Relaxed structures from a DFT study of CH3C(CH2)(CH3)N adsorbed on Si-terminated tetragonal MoSi2(112)

They can include metastable forms and reference structures, such as a clean host or a free molecule. Learned potentials proposed many of the starting structures, and made any amorphous part.

A slab (C4H8Mo24NSi60), relaxed in rev-vdW-DF2 with the first 48 atoms held:
97
Lattice="12.8556 0 0 -3.222 9.6417 0 0 0 25" pbc="T T F"
Si 3.178 3.18 6
Si 9.606 3.18 6
Si -0.039 6.394 6
Si 6.389 6.394 6
Si 3.172 9.608 6
Si 9.6 9.608 6
Si 5.609 2.397 6.673
Si 12.036 2.397 6.673
Si 2.392 5.611 6.673
Si 8.82 5.611 6.673
Si -0.825 8.825 6.673
Si 5.603 8.825 6.673
Mo 1.581 1.583 7.321
Mo 8.009 1.583 7.321
Mo 4.793 4.797 7.321
Mo 11.22 4.797 7.321
Mo 1.576 8.011 7.321
Mo 8.004 8.011 7.321
Si 3.982 0.769 7.968
Si 10.41 0.769 7.968
Si 0.765 3.983 7.968
Si 7.193 3.983 7.968
Si 3.977 7.197 7.968
Si 10.404 7.197 7.968
Si 3.196 3.199 8.641
Si 9.624 3.199 8.641
Si -0.02 6.413 8.641
Si 6.407 6.413 8.641
Si 3.191 9.627 8.641
Si 9.619 9.627 8.641
Mo 5.597 2.385 9.289
Mo 12.024 2.385 9.289
Mo 2.38 5.599 9.289
Mo 8.808 5.599 9.289
Mo -0.836 8.813 9.289
Mo 5.591 8.813 9.289
Si 1.57 1.571 9.937
Si 7.997 1.571 9.937
Si 4.781 4.785 9.937
Si 11.209 4.785 9.937
Si 1.564 7.999 9.937
Si 7.992 7.999 9.937
Si 4 0.787 10.609
Si 10.428 0.787 10.609
Si 0.784 4.001 10.609
Si 7.212 4.001 10.609
Si 3.995 7.215 10.609
Si 10.423 7.215 10.609
Mo 3.183 3.195 11.266
Mo 9.616 3.194 11.291
Mo -0.027 6.406 11.271
Mo 6.397 6.402 11.274
Mo 3.182 9.618 11.251
Mo 9.623 9.62 11.262
Si 5.618 2.393 11.857
Si 12.026 2.423 11.884
Si 2.404 5.615 11.854
Si 8.826 5.617 11.862
Si -0.826 8.825 11.851
Si 5.622 8.813 11.857
Si 1.604 1.593 12.636
Si 7.99 1.583 12.707
Si 4.779 4.815 12.735
Si 1.567 8.015 12.7
Si 7.976 8.034 12.728
Si 11.203 4.803 12.784
Mo 10.47 0.789 13.111
Mo 4.013 0.819 13.178
Mo 0.791 4.028 13.191
Mo 7.222 4.008 13.173
Mo -2.42 7.255 13.166
Mo 4.019 7.252 13.207
Si 3.104 9.637 13.81
Si 9.607 9.61 13.848
Si 3.118 3.218 13.862
Si 9.53 3.338 13.911
Si -0.054 6.425 13.865
Si 6.354 6.457 13.889
Si 5.46 2.662 14.343
Si 2.349 5.79 14.327
Si -0.784 8.88 14.338
Si -0.623 2.263 14.383
Si 8.684 5.862 14.351
Si 5.397 9.367 14.461
N 10.447 2.116 14.909
C 8.756 0.656 16.164
H 7.838 1.268 16.219
C 10.008 1.564 16.275
H 8.122 9.468 16.3
H 8.887 3.372 16.763
C 11.15 0.742 16.881
H 12.084 1.325 16.944
H 5.511 9.607 17.022
C 9.716 2.774 17.172
H 10.606 3.419 17.25
H 10.872 0.445 17.903
H 9.433 2.446 18.183

A slab (C4H8Mo24NSi60), relaxed in rev-vdW-DF2 with the first 48 atoms held:
97
Lattice="12.8556 0 0 -3.222 9.6417 0 0 0 25" pbc="T T F"
Si 3.178 3.18 6
Si 9.606 3.18 6
Si -0.039 6.394 6
Si 6.389 6.394 6
Si 3.172 9.608 6
Si 9.6 9.608 6
Si 5.609 2.397 6.673
Si 12.036 2.397 6.673
Si 2.392 5.611 6.673
Si 8.82 5.611 6.673
Si -0.825 8.825 6.673
Si 5.603 8.825 6.673
Mo 1.581 1.583 7.321
Mo 8.009 1.583 7.321
Mo 4.793 4.797 7.321
Mo 11.22 4.797 7.321
Mo 1.576 8.011 7.321
Mo 8.004 8.011 7.321
Si 3.982 0.769 7.968
Si 10.41 0.769 7.968
Si 0.765 3.983 7.968
Si 7.193 3.983 7.968
Si 3.977 7.197 7.968
Si 10.404 7.197 7.968
Si 3.196 3.199 8.641
Si 9.624 3.199 8.641
Si -0.02 6.413 8.641
Si 6.407 6.413 8.641
Si 3.191 9.627 8.641
Si 9.619 9.627 8.641
Mo 5.597 2.385 9.289
Mo 12.024 2.385 9.289
Mo 2.38 5.599 9.289
Mo 8.808 5.599 9.289
Mo -0.836 8.813 9.289
Mo 5.591 8.813 9.289
Si 1.57 1.571 9.937
Si 7.997 1.571 9.937
Si 4.781 4.785 9.937
Si 11.209 4.785 9.937
Si 1.564 7.999 9.937
Si 7.992 7.999 9.937
Si 4 0.787 10.609
Si 10.428 0.787 10.609
Si 0.784 4.001 10.609
Si 7.212 4.001 10.609
Si 3.995 7.215 10.609
Si 10.423 7.215 10.609
Mo 3.181 3.194 11.266
Mo 9.615 3.196 11.283
Mo -0.028 6.406 11.272
Mo 6.396 6.401 11.268
Mo 3.187 9.621 11.271
Mo 9.624 9.62 11.267
Si 5.619 2.392 11.855
Si 12.025 2.423 11.886
Si 2.397 5.612 11.856
Si 8.826 5.619 11.859
Si -0.822 8.823 11.851
Si 5.627 8.813 11.854
Si 1.601 1.589 12.641
Si 7.997 1.585 12.711
Si 4.774 4.817 12.728
Si 1.574 8.018 12.708
Si 7.975 8.033 12.728
Si 11.203 4.802 12.782
Mo 10.464 0.792 13.096
Mo 4.019 0.817 13.181
Mo 0.786 4.022 13.195
Mo 7.219 4.014 13.165
Mo 4.021 7.244 13.198
Mo -2.42 7.254 13.166
Si 6.348 0 13.856
Si 3.108 3.215 13.863
Si 9.531 3.343 13.895
Si -0.057 6.427 13.866
Si 6.363 6.459 13.873
Si 9.596 9.601 13.867
Si 5.447 2.679 14.33
Si 2.342 5.795 14.329
Si -0.799 8.899 14.332
Si -0.658 2.249 14.397
Si 8.701 5.838 14.35
Si 5.439 9.239 14.421
N 10.405 2.108 14.914
C 9.332 0.091 16.156
H 7.901 2.451 16.165
C 9.893 1.548 16.262
H 6.931 9.011 16.321
C 8.801 2.477 16.797
H 9.16 3.518 16.842
H 11.903 0.924 16.851
H 5.374 9.574 16.961
C 11.08 1.553 17.231
H 11.457 2.576 17.384
H 8.517 2.169 17.815
H 10.772 1.145 18.205

A slab (C4H8Mo24NSi60), relaxed in rev-vdW-DF2 with the first 48 atoms held:
97
Lattice="12.8556 0 0 -3.222 9.6417 0 0 0 25" pbc="T T F"
Si 3.178 3.18 6
Si 9.606 3.18 6
Si -0.039 6.394 6
Si 6.389 6.394 6
Si 3.172 9.608 6
Si 9.6 9.608 6
Si 5.609 2.397 6.673
Si 12.036 2.397 6.673
Si 2.392 5.611 6.673
Si 8.82 5.611 6.673
Si -0.825 8.825 6.673
Si 5.603 8.825 6.673
Mo 1.581 1.583 7.321
Mo 8.009 1.583 7.321
Mo 4.793 4.797 7.321
Mo 11.22 4.797 7.321
Mo 1.576 8.011 7.321
Mo 8.004 8.011 7.321
Si 3.982 0.769 7.968
Si 10.41 0.769 7.968
Si 0.765 3.983 7.968
Si 7.193 3.983 7.968
Si 3.977 7.197 7.968
Si 10.404 7.197 7.968
Si 3.196 3.199 8.641
Si 9.624 3.199 8.641
Si -0.02 6.413 8.641
Si 6.407 6.413 8.641
Si 3.191 9.627 8.641
Si 9.619 9.627 8.641
Mo 5.597 2.385 9.289
Mo 12.024 2.385 9.289
Mo 2.38 5.599 9.289
Mo 8.808 5.599 9.289
Mo -0.836 8.813 9.289
Mo 5.591 8.813 9.289
Si 1.57 1.571 9.937
Si 7.997 1.571 9.937
Si 4.781 4.785 9.937
Si 11.209 4.785 9.937
Si 1.564 7.999 9.937
Si 7.992 7.999 9.937
Si 4 0.787 10.609
Si 10.428 0.787 10.609
Si 0.784 4.001 10.609
Si 7.212 4.001 10.609
Si 3.995 7.215 10.609
Si 10.423 7.215 10.609
Mo 3.191 3.188 11.27
Mo 9.605 3.18 11.254
Mo -0.028 6.407 11.268
Mo 6.403 6.408 11.262
Mo 3.182 9.617 11.264
Mo 9.622 9.635 11.309
Si 2.399 5.614 11.844
Si 5.627 8.819 11.831
Si 5.616 2.391 11.857
Si 12.024 2.405 11.894
Si 8.809 5.621 11.862
Si -0.818 8.82 11.855
Si 1.614 1.625 12.659
Si 8.006 1.591 12.708
Si 4.802 4.804 12.732
Si 11.207 4.788 12.684
Si 1.59 7.998 12.682
Si 7.976 7.981 12.768
Mo 4.014 0.804 13.165
Mo 10.443 0.819 13.206
Mo 0.786 4.023 13.163
Mo 7.24 4.007 13.175
Mo -2.399 7.205 13.169
Mo 4.01 7.236 13.176
Si 9.63 3.202 13.823
Si -3.089 9.462 13.819
Si 6.341 0.002 13.861
Si 3.162 3.191 13.865
Si -0.03 6.346 13.872
Si 6.409 6.421 13.875
Si 2.449 5.638 14.313
Si -0.543 8.674 14.345
Si 5.459 9.054 14.272
Si 5.569 2.538 14.354
Si 8.944 5.563 14.374
Si -0.868 2.727 14.587
N 12.051 0.876 14.84
C 11.978 1.012 16.369
H 1.29 1.236 16.476
C 11.711 2.537 16.482
H 9.897 0.445 16.611
H 7.826 8.723 16.724
H 10.701 2.789 16.832
H -2.514 9.22 16.806
C 10.889 0.143 16.976
C 0.489 0.648 16.951
H -0.406 3.063 17.102
H 0.497 0.858 18.03
H 10.902 0.249 18.071

A slab (C4H8Mo24NSi60), relaxed in rev-vdW-DF2 with the first 48 atoms held:
97
Lattice="12.8556 0 0 -3.222 9.6417 0 0 0 25" pbc="T T F"
Si 3.178 3.18 6
Si 9.606 3.18 6
Si -0.039 6.394 6
Si 6.389 6.394 6
Si 3.172 9.608 6
Si 9.6 9.608 6
Si 5.609 2.397 6.673
Si 12.036 2.397 6.673
Si 2.392 5.611 6.673
Si 8.82 5.611 6.673
Si -0.825 8.825 6.673
Si 5.603 8.825 6.673
Mo 1.581 1.583 7.321
Mo 8.009 1.583 7.321
Mo 4.793 4.797 7.321
Mo 11.22 4.797 7.321
Mo 1.576 8.011 7.321
Mo 8.004 8.011 7.321
Si 3.982 0.769 7.968
Si 10.41 0.769 7.968
Si 0.765 3.983 7.968
Si 7.193 3.983 7.968
Si 3.977 7.197 7.968
Si 10.404 7.197 7.968
Si 3.196 3.199 8.641
Si 9.624 3.199 8.641
Si -0.02 6.413 8.641
Si 6.407 6.413 8.641
Si 3.191 9.627 8.641
Si 9.619 9.627 8.641
Mo 5.597 2.385 9.289
Mo 12.024 2.385 9.289
Mo 2.38 5.599 9.289
Mo 8.808 5.599 9.289
Mo -0.836 8.813 9.289
Mo 5.591 8.813 9.289
Si 1.57 1.571 9.937
Si 7.997 1.571 9.937
Si 4.781 4.785 9.937
Si 11.209 4.785 9.937
Si 1.564 7.999 9.937
Si 7.992 7.999 9.937
Si 4 0.787 10.609
Si 10.428 0.787 10.609
Si 0.784 4.001 10.609
Si 7.212 4.001 10.609
Si 3.995 7.215 10.609
Si 10.423 7.215 10.609
Mo -0.022 6.408 11.249
Mo 3.181 3.188 11.264
Mo 9.619 3.203 11.288
Mo 6.402 6.407 11.283
Mo 3.178 9.612 11.258
Mo 9.607 9.624 11.262
Si 5.6 2.393 11.848
Si -0.818 8.832 11.843
Si 12.034 2.395 11.871
Si 2.402 5.606 11.851
Si 8.82 5.601 11.891
Si 5.611 8.81 11.853
Si 7.957 1.554 12.631
Si -1.614 4.862 12.581
Si 1.559 1.584 12.749
Si 4.779 4.805 12.74
Si 1.568 8.024 12.729
Si 8.004 8.017 12.735
Mo 10.43 7.234 13.143
Mo 4.019 0.808 13.175
Mo 10.448 0.822 13.168
Mo 0.787 4.024 13.177
Mo 7.236 3.998 13.163
Mo 4.022 7.228 13.181
Si -0.102 6.42 13.834
Si 6.358 0.001 13.869
Si 12.781 0 13.874
Si 3.127 3.213 13.858
Si 6.395 6.418 13.88
Si 9.357 2.987 14.011
Si 5.511 2.622 14.325
Si 2.264 5.841 14.315
Si -0.927 8.996 14.3
Si 5.513 9.046 14.322
Si 11.851 2.715 14.421
Si 8.73 5.803 14.471
N 10.456 3.389 15.328
H -1.181 5.859 16.091
C 9.012 5.229 16.287
C 10.228 4.277 16.505
H 8.078 4.717 16.576
C -1.371 5.08 16.843
H -0.488 4.425 16.899
H 9.126 6.105 16.947
H 9.037 2.705 17.436
C 9.907 3.333 17.68
H -1.498 5.577 17.816
H 10.765 2.673 17.883
H 9.683 3.912 18.589
